Relaxed crystal structures

PbNd2Si2S8 (Cc), relaxed in r2SCAN:
{"group": "Cc", "cell": {"a": 15.453, "b": 9.119, "c": 10.187, "beta": 118.93}, "sites": [["Pb", "4a", 0, 0.0808, 0], ["Nd", "4a", 0.1654, 0.4407, 0.487], ["Nd", "4a", 0.3205, 0.0974, -0.0083], ["Si", "4a", 0.0756, 0.2664, 0.7209], ["Si", "4a", 0.2529, 0.2371, 0.2621], ["S", "4a", 0.0942, 0.0568, 0.8205], ["S", "4a", 0.1091, 0.3261, 0.176], ["S", "4a", 0.2217, 0.3491, 0.7967], ["S", "4a", 0.2526, 0.0174, 0.1947], ["S", "4a", 0.3216, 0.2397, 0.5003], ["S", "4a", 0.3272, 0.3667, 0.1732], ["S", "4a", 0.4952, 0.0935, 0.2876], ["S", "4a", 0.499, 0.2349, 0.9823]]}

GeSiS4 (P21/c), relaxed in r2SCAN:
{"group": "P2_1/c", "cell": {"a": 6.788, "b": 15.888, "c": 12.354, "beta": 91.35}, "sites": [["Si", "4e", 0.3266, 0.1468, 0.2246], ["Ge", "4e", 0.1469, 0.1609, 0.7886], ["Si", "4e", 0.8257, 0.0072, 0.7178], ["Ge", "4e", 0.6479, 0.3029, 0.2872], ["S", "4e", 0.6344, 0.173, 0.2202], ["S", "4e", 0.2799, 0.0362, 0.1297], ["S", "4e", 0.2224, 0.1032, 0.3773], ["S", "4e", 0.1563, 0.247, 0.1535], ["S", "4e", 0.4049, 0.3275, 0.4013], ["S", "4e", 0.9023, 0.3168, 0.4021], ["S", "4e", 0.6571, 0.3915, 0.148], ["S", "4e", 0.1338, 0.4669, 0.2152]]}
